Relaxed surfaces of Dy2GeSe (C2/c)

Miller indices refer to the conventional cell with roughly a = 8.3 Å, b = 16.5 Å, c = 7.1 Å, beta = 125.0°. A slab's termination, or an adsorbate's site, needn't be the most stable one. Unless it was free, the lattice is the bulk crystal's, which may come from another functional.

A (001) slab (16 Dy, 8 Ge and 8 Se atoms), relaxed in r2SCAN:
32
Lattice="8.2303 0 0 -4.1152 8.2132 0 0 0 24.2084" pbc="T T F"
Ge 7.163 1.063 7.633
Ge 3.075 5.097 7.64
Se 3.102 0.992 7.689
Se -1.044 5.167 7.682
Dy 5.128 3.077 7.831
Dy 1.114 7.186 7.832
Dy 1.011 3.086 7.854
Dy -3.16 7.183 7.864
Dy 7.284 1.029 10.549
Dy 3.072 5.13 10.553
Dy 2.976 1.03 10.699
Se 5.127 3.041 10.67
Ge 1.01 3.122 10.66
Dy -1.044 5.13 10.7
Ge -3.102 7.144 10.663
Se 1.013 7.225 10.672
Se 7.174 0.988 13.537
Ge 3.058 1.069 13.545
Dy 1.001 3.083 13.508
Ge -1.053 5.092 13.548
Se 3.06 5.172 13.538
Dy -3.019 7.183 13.51
Dy 5.115 3.083 13.655
Dy 0.903 7.184 13.659
Dy 3.116 1.03 16.344
Dy 7.073 1.027 16.377
Dy -1.054 5.127 16.354
Dy 3.059 5.137 16.378
Se 1.001 3.047 16.526
Se -3.146 7.221 16.519
Ge 5.112 3.117 16.568
Ge 1.025 7.15 16.575

A (24-1) slab (32 Dy, 16 Ge and 16 Se atoms), relaxed in r2SCAN:
64
Lattice="11.6714 0 0 5.7747 11.6272 0 0 0 24.179" pbc="T T F"
Se 7.278 1.441 7.629
Se 10.176 4.35 7.628
Ge 13.116 7.241 7.634
Ge 16.037 10.147 7.627
Ge 1.472 1.468 7.687
Ge 4.366 4.37 7.694
Se 7.307 7.284 7.671
Se 10.162 10.193 7.672
Dy 4.313 1.521 7.835
Dy 13.155 4.364 7.822
Dy 4.323 7.269 7.812
Dy 7.197 10.237 7.824
Dy 10.257 1.402 7.873
Dy 7.208 4.354 7.887
Dy 10.278 7.26 7.879
Dy 13.15 10.119 7.866
Dy 13.057 7.324 10.545
Dy 15.949 10.235 10.549
Se 4.384 1.413 10.635
Dy 7.362 1.449 10.62
Dy 1.399 1.46 10.623
Ge 7.289 4.327 10.645
Dy 4.427 4.36 10.62
Dy 10.147 4.352 10.617
Ge 10.197 7.233 10.641
Se 7.266 10.135 10.631
Ge 10.217 1.488 10.689
Se 13.121 4.383 10.687
Dy 7.339 7.197 10.673
Se 4.363 7.288 10.682
Dy 10.246 10.111 10.674
Ge 13.098 10.208 10.686
Ge 1.485 1.401 13.49
Se 7.318 1.476 13.544
Ge 4.378 4.308 13.493
Dy 7.23 4.405 13.505
Se 10.21 4.381 13.548
Se 13.113 7.228 13.497
Ge 7.28 7.283 13.538
Dy 10.138 7.319 13.506
Se 16.027 10.134 13.492
Ge 10.187 10.189 13.534
Dy 4.34 1.44 13.559
Dy 10.303 1.429 13.556
Dy 13.199 4.281 13.63
Dy 4.42 7.193 13.634
Dy 7.33 10.165 13.562
Dy 13.05 10.157 13.559
Dy 7.389 1.368 16.344
Dy 1.445 1.486 16.306
Dy 4.326 4.397 16.313
Dy 7.199 7.256 16.3
Dy 10.269 10.162 16.292
Dy 10.28 4.279 16.355
Dy 13.154 7.247 16.367
Dy 15.993 10.152 16.357
Se 4.424 1.448 16.55
Ge 10.23 1.421 16.492
Se 7.315 4.323 16.507
Se 10.17 7.232 16.508
Ge 4.361 7.275 16.545
Ge 13.11 10.146 16.485
Ge 13.111 4.37 16.552
Se 7.301 10.166 16.551
